Relaxed crystal structures

TiV3C (Pnma), relaxed in r2SCAN:
{"group": "Pnma", "cell": {"a": 7.647, "b": 3.038, "c": 10.35}, "sites": [["Ti", "4c", 0.1785, 0.25, 0.0224], ["V", "4c", 0.0524, 0.25, 0.42], ["V", "4c", 0.3464, 0.25, 0.2815], ["V", "4c", 0.4013, 0.25, 0.7299], ["C", "4c", 0.1397, 0.25, 0.6302]]}

V4BC2 (Cmcm), relaxed in r2SCAN:
{"group": "Cmcm", "cell": {"a": 2.955, "b": 9.503, "c": 9.791}, "sites": [["V", "4a", 0, 0, 0], ["V", "4c", 0, 0.4449, 0.25], ["V", "8f", 0, 0.2704, 0.6172], ["B", "4c", 0, 0.1042, 0.25], ["C", "8f", 0, 0.3625, 0.0642]]}

V4Ge2C (P-62m), relaxed in r2SCAN:
{"group": "P-62m", "cell": {"a": 9.97, "c": 3.122}, "sites": [["V", "3g", 0.1996, 0, 0.5], ["V", "3g", 0.469, 0, 0.5], ["V", "6j", 0.4464, 0.2311, 0], ["Ge", "1a", 0, 0, 0], ["Ge", "2d", "1/3", "2/3", 0.5], ["Ge", "3g", 0.7228, 0, 0.5], ["C", "3f", 0.333, 0, 0]]}
